Relaxed structures: Fm-3m Pt(100) on Ia-3 Sc2O3(100)

13 cells of Pt(100) on 1 of Sc2O3(100), with [05-1] along [001]; the film is strained by −1.9% and −1.9% in the plane and +2.9% along its normal. The learned potential PET-MAD placed the film on the substrate, for up to three pairs of terminations. DFT then relaxed up to 6 Å on each side of the interface, with the rest of the substrate held and the rest of the film rigid, and the same atoms of each slab alone.

The interface (O96Pt78Sc64), relaxed in r2SCAN+rVV10:
238
Lattice="9.8413 0 0 0 9.8413 0 0 0 46.08" pbc="T T F"
O 6.272 3.726 6.543
O 8.486 6.121 6.542
Sc 5.436 2.523 7.702
Sc 7.379 4.925 7.659
Sc 9.33 7.316 7.706
Sc 2.461 0.001 8.111
O 3.631 1.706 8.391
O 1.294 8.139 8.389
O 6.395 1.089 8.692
O 8.736 3.509 8.697
O 6.023 6.335 8.696
O 8.369 8.752 8.693
O 1.22 0.989 9.198
O 6.046 3.674 9.214
O 8.712 6.167 9.213
O 3.703 8.853 9.199
Sc 7.507 2.391 9.865
Sc 7.256 7.45 9.866
Sc 5.036 0.363 9.97
Sc 9.727 9.479 9.971
Sc 2.496 2.328 10.064
Sc 9.573 4.614 10.085
Sc 5.191 5.227 10.086
Sc 2.428 7.515 10.065
O 8.817 1.152 10.948
O 3.816 3.744 10.89
O 1.106 6.099 10.889
O 5.946 8.691 10.949
O 1.144 3.413 11.199
O 3.778 6.429 11.2
O 3.425 1.072 11.271
O 1.496 8.77 11.271
O 6.117 1.499 11.399
O 8.262 3.804 11.351
O 6.502 6.04 11.351
O 8.647 8.345 11.399
Sc 2.46 4.919 12.017
Sc 7.38 0 12.102
Sc 9.483 2.446 12.433
Sc 4.604 2.463 12.428
Sc 0.318 7.379 12.428
Sc 5.28 7.397 12.433
Sc 2.46 0 12.802
Sc 7.38 4.921 12.834
O 1.17 1.522 13.493
O 6.091 3.399 13.493
O 8.671 6.442 13.493
O 3.75 8.32 13.493
O 8.32 1.066 13.597
O 3.399 3.855 13.597
O 1.522 5.987 13.597
O 6.442 8.775 13.597
O 3.855 1.17 13.948
O 8.775 3.75 13.948
O 5.987 6.091 13.948
O 1.066 8.671 13.948
Sc 0 0.351 14.887
Sc 2.46 2.46 14.887
Sc 7.381 2.46 14.887
Sc 4.921 4.57 14.887
Sc 0 5.272 14.887
Sc 2.46 7.381 14.887
Sc 7.381 7.381 14.887
Sc 4.921 9.49 14.887
O 5.987 1.17 15.826
O 1.066 3.75 15.826
O 3.855 6.091 15.826
O 8.775 8.671 15.826
O 1.522 1.066 16.177
O 6.442 3.855 16.177
O 8.32 5.987 16.177
O 3.399 8.775 16.177
O 8.671 1.522 16.282
O 3.75 3.399 16.282
O 1.17 6.442 16.282
O 6.091 8.32 16.282
Sc 7.381 0 16.996
Sc 2.46 4.921 16.996
Sc 0.351 2.46 17.348
Sc 5.272 2.46 17.348
Sc 4.57 7.381 17.348
Sc 9.49 7.381 17.348
Sc 2.46 0 17.699
Sc 7.381 4.921 17.699
O 3.75 1.522 18.413
O 8.671 3.399 18.413
O 6.091 6.442 18.413
O 1.17 8.32 18.413
O 6.442 1.066 18.518
O 1.522 3.855 18.518
O 3.399 5.987 18.518
O 8.32 8.775 18.518
O 1.066 1.17 18.869
O 5.987 3.75 18.869
O 8.775 6.091 18.869
O 3.855 8.671 18.869
Sc 4.921 0.351 19.808
Sc 2.46 2.46 19.808
Sc 7.381 2.46 19.808
Sc 0 4.57 19.808
Sc 4.921 5.272 19.808
Sc 2.46 7.381 19.808
Sc 7.381 7.381 19.808
Sc 0 9.49 19.808
O 8.775 1.17 20.747
O 3.855 3.75 20.747
O 1.066 6.091 20.747
O 5.987 8.671 20.747
O 3.399 1.066 21.098
O 8.32 3.855 21.098
O 6.442 5.987 21.098
O 1.522 8.775 21.098
O 6.091 1.522 21.202
O 1.17 3.399 21.202
O 3.75 6.442 21.202
O 8.671 8.32 21.202
Sc 7.381 0 21.886
Sc 2.46 4.921 21.854
Sc 4.565 2.446 22.271
Sc 9.516 2.454 22.273
Sc 0.355 7.396 22.271
Sc 5.246 7.388 22.273
Sc 2.46 0 22.613
Sc 7.381 4.921 22.681
O 1.184 1.507 23.317
O 3.737 8.335 23.316
O 8.337 1.049 23.407
O 3.347 3.836 23.355
O 1.574 6.006 23.355
O 6.426 8.793 23.407
O 6.067 3.419 23.498
O 8.695 6.423 23.498
O 3.887 1.167 23.755
O 8.752 3.734 23.796
O 6.01 6.108 23.796
O 1.033 8.675 23.755
Sc 4.702 4.624 24.6
Sc 0.219 5.218 24.6
Sc 7.419 2.281 24.66
Sc 7.344 7.561 24.66
Sc 0.044 0.328 24.768
Sc 2.533 2.377 24.8
Sc 2.388 7.465 24.8
Sc 4.877 9.514 24.767
O 6.158 1.032 25.582
O 1.083 3.677 25.618
O 3.838 6.166 25.617
O 8.605 8.81 25.582
O 1.493 1.065 25.994
O 3.785 3.508 25.955
O 1.136 6.334 25.955
O 3.428 8.777 25.994
O 8.681 1.626 26.142
O 6.081 8.216 26.142
Sc 2.461 4.921 26.688
Sc 7.381 0 26.782
Sc 0.495 2.3 27.108
Sc 4.427 7.543 27.108
O 1.673 3.71 28.175
O 3.257 6.128 28.175
Pt 7.387 0 29.522
Pt 1.325 0.725 29.546
Pt 5.173 1.478 29.525
Pt 2.957 2.912 29.519
Pt 6.709 3.736 29.516
Pt 0.407 4.62 29.487
Pt 4.525 5.222 29.486
Pt 8.065 6.105 29.515
Pt 1.975 6.929 29.519
Pt 9.601 8.364 29.525
Pt 3.608 9.117 29.545
Pt 8.903 2.226 29.554
Pt 5.871 7.616 29.552
Pt 9.285 0.374 31.539
Pt 3.225 1.145 31.549
Pt 7.001 1.893 31.546
Pt 0.958 2.656 31.502
Pt 4.74 3.408 31.498
Pt 8.522 4.17 31.524
Pt 2.467 4.921 31.464
Pt 6.251 5.672 31.523
Pt 0.192 6.433 31.498
Pt 3.975 7.186 31.501
Pt 7.773 7.948 31.545
Pt 1.708 8.696 31.549
Pt 5.489 9.467 31.538
Pt 7.387 0 33.531
Pt 1.334 0.76 33.54
Pt 5.111 1.523 33.538
Pt 8.905 2.271 33.527
Pt 2.84 3.049 33.52
Pt 6.628 3.789 33.53
Pt 0.575 4.539 33.512
Pt 4.357 5.303 33.512
Pt 8.146 6.053 33.53
Pt 2.093 6.793 33.52
Pt 5.869 7.571 33.527
Pt 9.663 8.318 33.538
Pt 3.599 9.081 33.54
Pt 9.279 0.379 35.542
Pt 3.223 1.135 35.542
Pt 7.008 1.893 35.542
Pt 0.952 2.65 35.542
Pt 4.737 3.407 35.542
Pt 8.522 4.164 35.542
Pt 2.466 4.921 35.542
Pt 6.251 5.678 35.542
Pt 0.195 6.435 35.542
Pt 3.98 7.192 35.542
Pt 7.765 7.949 35.542
Pt 1.709 8.706 35.542
Pt 5.494 9.463 35.542
Pt 7.386 -0.001 37.559
Pt 1.33 0.756 37.559
Pt 5.115 1.513 37.559
Pt 8.9 2.27 37.559
Pt 2.844 3.027 37.559
Pt 6.629 3.784 37.559
Pt 0.573 4.541 37.559
Pt 4.358 5.298 37.559
Pt 8.143 6.056 37.559
Pt 2.087 6.813 37.559
Pt 5.872 7.569 37.559
Pt 9.657 8.326 37.559
Pt 3.601 9.084 37.559
Pt 9.278 0.378 39.527
Pt 3.222 1.135 39.527
Pt 7.007 1.892 39.527
Pt 0.951 2.649 39.527
Pt 4.736 3.406 39.527
Pt 8.521 4.163 39.527
Pt 2.465 4.921 39.527
Pt 6.25 5.678 39.527
Pt 0.194 6.434 39.527
Pt 3.979 7.192 39.527
Pt 7.764 7.949 39.527
Pt 1.708 8.706 39.527
Pt 5.493 9.463 39.527

The strained slab of Fm-3m Pt(100) alone (Pt78), relaxed in r2SCAN+rVV10:
78
Lattice="9.8413 0 0 0 9.8413 0 0 0 23.04" pbc="T T F"
Pt 7.394 0.003 6.536
Pt 1.338 0.76 6.536
Pt 5.123 1.517 6.536
Pt 8.908 2.274 6.536
Pt 2.852 3.031 6.535
Pt 6.637 3.788 6.536
Pt 0.581 4.545 6.536
Pt 4.366 5.302 6.536
Pt 8.151 6.059 6.536
Pt 2.095 6.816 6.536
Pt 5.88 7.573 6.536
Pt 9.665 8.33 6.536
Pt 3.609 9.087 6.535
Pt 9.286 0.381 8.502
Pt 3.23 1.138 8.502
Pt 7.015 1.895 8.502
Pt 0.959 2.652 8.502
Pt 4.744 3.409 8.502
Pt 8.529 4.166 8.502
Pt 2.473 4.923 8.502
Pt 6.258 5.68 8.502
Pt 0.202 6.437 8.502
Pt 3.987 7.194 8.502
Pt 7.772 7.951 8.502
Pt 1.716 8.708 8.502
Pt 5.501 9.465 8.502
Pt 7.393 0.001 10.507
Pt 1.337 0.758 10.507
Pt 5.122 1.515 10.507
Pt 8.907 2.272 10.507
Pt 2.851 3.029 10.507
Pt 6.636 3.786 10.507
Pt 0.58 4.543 10.507
Pt 4.365 5.3 10.507
Pt 8.15 6.057 10.507
Pt 2.094 6.814 10.507
Pt 5.879 7.572 10.507
Pt 9.664 8.329 10.507
Pt 3.608 9.086 10.507
Pt 9.285 0.379 12.525
Pt 3.229 1.136 12.525
Pt 7.014 1.893 12.525
Pt 0.958 2.65 12.525
Pt 4.743 3.407 12.525
Pt 8.528 4.164 12.525
Pt 2.472 4.921 12.525
Pt 6.257 5.678 12.525
Pt 0.201 6.435 12.525
Pt 3.986 7.192 12.525
Pt 7.771 7.949 12.525
Pt 1.715 8.706 12.525
Pt 5.5 9.463 12.525
Pt 7.391 0 14.543
Pt 1.335 0.757 14.543
Pt 5.12 1.514 14.543
Pt 8.905 2.271 14.543
Pt 2.849 3.028 14.543
Pt 6.634 3.785 14.543
Pt 0.578 4.542 14.543
Pt 4.363 5.299 14.543
Pt 8.148 6.056 14.543
Pt 2.092 6.813 14.543
Pt 5.877 7.57 14.543
Pt 9.662 8.327 14.543
Pt 3.606 9.084 14.543
Pt 9.283 0.379 16.511
Pt 3.227 1.136 16.511
Pt 7.012 1.893 16.511
Pt 0.956 2.65 16.511
Pt 4.741 3.407 16.511
Pt 8.526 4.164 16.511
Pt 2.47 4.921 16.511
Pt 6.255 5.678 16.511
Pt 0.199 6.435 16.511
Pt 3.984 7.192 16.511
Pt 7.769 7.949 16.511
Pt 1.713 8.706 16.511
Pt 5.498 9.463 16.511

The interface (O96Pt78Sc64), relaxed in r2SCAN+rVV10:
238
Lattice="9.8413 0 0 0 9.8413 0 0 0 46.08" pbc="T T F"
O 8.388 6.138 6.647
Sc 4.569 7.184 7.837
Sc 9.37 7.322 7.81
Sc 7.641 4.934 8.025
Sc 2.415 0.118 8.166
O 1.343 8.156 8.359
O 6.145 6.564 8.629
O 3.66 1.528 8.653
O 8.879 3.501 8.715
O 3.496 5.941 8.748
O 6.584 0.968 8.845
O 8.446 8.693 8.809
O 3.908 8.7 8.863
O 6.215 3.91 9.107
O 1.175 1.056 9.264
O 8.749 6.106 9.304
Sc 7.415 2.397 9.819
Sc 5.095 0.454 9.858
Sc 2.434 7.289 10.039
Sc 2.573 2.319 10.148
Sc 5.031 5.153 10.05
Sc 7.355 7.495 10.111
Sc 9.763 9.535 10.099
Sc 9.694 4.529 10.208
O 8.801 1.177 11.024
O 3.891 3.724 10.991
O 1.097 6.072 10.961
O 5.934 8.697 10.991
O 1.197 3.401 11.319
O 6.449 6.015 11.342
O 1.532 8.728 11.269
O 3.427 1.044 11.359
O 6.106 1.559 11.42
O 8.313 3.835 11.405
O 3.746 6.428 11.413
O 8.649 8.365 11.503
Sc 2.495 4.914 12.14
Sc 7.33 0.061 12.154
Sc 4.619 2.433 12.504
Sc 9.478 2.442 12.507
Sc 0.35 7.385 12.504
Sc 5.262 7.389 12.486
Sc 2.473 9.826 12.841
Sc 7.369 4.925 12.864
O 1.17 1.522 13.557
O 6.091 3.399 13.557
O 8.671 6.442 13.557
O 3.75 8.32 13.557
O 8.32 1.066 13.662
O 3.399 3.855 13.662
O 1.522 5.987 13.662
O 6.442 8.775 13.662
O 3.855 1.17 14.013
O 8.775 3.75 14.013
O 5.987 6.091 14.013
O 1.066 8.671 14.013
Sc 0 0.351 14.952
Sc 2.46 2.46 14.952
Sc 7.381 2.46 14.952
Sc 4.921 4.57 14.952
Sc 0 5.272 14.952
Sc 2.46 7.381 14.952
Sc 7.381 7.381 14.952
Sc 4.921 9.49 14.952
O 5.987 1.17 15.891
O 1.066 3.75 15.891
O 3.855 6.091 15.891
O 8.775 8.671 15.891
O 1.522 1.066 16.242
O 6.442 3.855 16.242
O 8.32 5.987 16.242
O 3.399 8.775 16.242
O 8.671 1.522 16.346
O 3.75 3.399 16.346
O 1.17 6.442 16.346
O 6.091 8.32 16.346
Sc 7.381 0 17.061
Sc 2.46 4.921 17.061
Sc 0.351 2.46 17.412
Sc 5.272 2.46 17.412
Sc 4.57 7.381 17.412
Sc 9.49 7.381 17.412
Sc 2.46 0 17.763
Sc 7.381 4.921 17.763
O 3.75 1.522 18.478
O 8.671 3.399 18.478
O 6.091 6.442 18.478
O 1.17 8.32 18.478
O 6.442 1.066 18.582
O 1.522 3.855 18.582
O 3.399 5.987 18.582
O 8.32 8.775 18.582
O 1.066 1.17 18.934
O 5.987 3.75 18.934
O 8.775 6.091 18.934
O 3.855 8.671 18.934
Sc 4.921 0.351 19.872
Sc 2.46 2.46 19.872
Sc 7.381 2.46 19.872
Sc 0 4.57 19.872
Sc 4.921 5.272 19.872
Sc 2.46 7.381 19.872
Sc 7.381 7.381 19.872
Sc 0 9.49 19.872
O 8.775 1.17 20.811
O 3.855 3.75 20.811
O 1.066 6.091 20.811
O 5.987 8.671 20.811
O 3.399 1.066 21.162
O 8.32 3.855 21.162
O 6.442 5.987 21.162
O 1.522 8.775 21.162
O 6.091 1.522 21.267
O 1.17 3.399 21.267
O 3.75 6.442 21.267
O 8.671 8.32 21.267
Sc 7.366 0.009 21.976
Sc 2.468 4.919 21.969
Sc 4.568 2.451 22.326
Sc 9.496 2.457 22.317
Sc 0.358 7.396 22.343
Sc 5.226 7.407 22.346
Sc 7.379 4.947 22.689
Sc 2.487 9.8 22.69
O 1.182 1.489 23.334
O 6.094 3.433 23.344
O 8.3 1.094 23.48
O 3.385 3.824 23.473
O 1.52 5.99 23.45
O 3.729 8.298 23.465
O 6.406 8.803 23.49
O 8.664 6.449 23.554
O 3.892 1.152 23.845
O 8.781 3.764 23.85
O 5.975 6.124 23.826
O 1.04 8.666 23.824
Sc 9.829 0.308 24.737
Sc 2.49 2.372 24.725
Sc 7.379 2.509 24.723
Sc 4.884 4.644 24.739
Sc 0.153 5.296 24.674
Sc 7.268 7.539 24.74
Sc 2.42 7.499 25.02
Sc 4.786 9.427 24.988
O 1.101 3.739 25.638
O 3.672 5.969 25.618
O 8.641 8.766 25.612
O 5.996 1.163 25.851
O 1.408 1.111 25.993
O 6.423 3.901 25.99
O 3.753 3.315 26.137
O 3.289 8.894 26.1
O 8.592 1.605 26.176
O 1.058 6.337 26.159
O 6.139 8.321 26.212
Sc 2.42 4.961 26.727
Sc 7.398 9.752 26.771
Sc 0.386 2.362 26.972
Sc 5.357 2.66 27.001
O 1.798 3.432 28.139
Pt 5.564 7.498 29.323
Pt 4.079 9.734 29.263
Pt 0.229 0.702 29.423
Pt 6.295 1.491 29.414
Pt 2.619 2.104 29.372
Pt 8.548 2.968 29.437
Pt 0.884 4.659 29.419
Pt 7.06 5.233 29.402
Pt 3.278 6.036 29.427
Pt 9.258 6.868 29.372
Pt 1.755 8.285 29.354
Pt 4.796 3.776 29.512
Pt 7.8 9.101 29.463
Pt 2.145 0.33 31.351
Pt 8.186 1.108 31.424
Pt 4.393 1.829 31.39
Pt 0.622 2.613 31.373
Pt 6.668 3.381 31.443
Pt 2.867 4.136 31.385
Pt 8.929 4.908 31.395
Pt 5.162 5.684 31.404
Pt 1.365 6.432 31.38
Pt 7.417 7.164 31.38
Pt 3.647 7.94 31.365
Pt 9.712 8.671 31.41
Pt 5.888 9.417 31.368
Pt 0.241 0.723 33.403
Pt 6.277 1.479 33.404
Pt 2.491 2.245 33.38
Pt 8.563 3.002 33.405
Pt 4.76 3.759 33.399
Pt 0.99 4.517 33.382
Pt 7.042 5.282 33.415
Pt 3.256 6.035 33.394
Pt 9.316 6.788 33.399
Pt 5.527 7.55 33.399
Pt 1.754 8.3 33.396
Pt 7.795 9.056 33.391
Pt 4.011 9.816 33.395
Pt 2.119 0.353 35.412
Pt 8.176 1.11 35.412
Pt 4.391 1.867 35.412
Pt 0.605 2.624 35.412
Pt 6.662 3.381 35.412
Pt 2.876 4.138 35.412
Pt 8.933 4.895 35.412
Pt 5.148 5.652 35.412
Pt 1.362 6.409 35.412
Pt 7.419 7.166 35.412
Pt 3.634 7.923 35.412
Pt 9.69 8.68 35.412
Pt 5.904 9.437 35.412
Pt 0.226 0.732 37.429
Pt 6.282 1.489 37.429
Pt 2.497 2.246 37.429
Pt 8.553 3.003 37.429
Pt 4.768 3.76 37.429
Pt 0.983 4.517 37.429
Pt 7.039 5.274 37.429
Pt 3.254 6.031 37.429
Pt 9.31 6.788 37.429
Pt 5.525 7.545 37.429
Pt 1.74 8.303 37.429
Pt 7.796 9.059 37.429
Pt 4.011 9.816 37.429
Pt 2.118 0.353 39.397
Pt 8.174 1.11 39.397
Pt 4.389 1.867 39.397
Pt 0.604 2.624 39.397
Pt 6.66 3.381 39.397
Pt 2.875 4.138 39.397
Pt 8.931 4.895 39.397
Pt 5.146 5.652 39.397
Pt 1.361 6.409 39.397
Pt 7.417 7.166 39.397
Pt 3.632 7.923 39.397
Pt 9.688 8.68 39.397
Pt 5.903 9.438 39.397
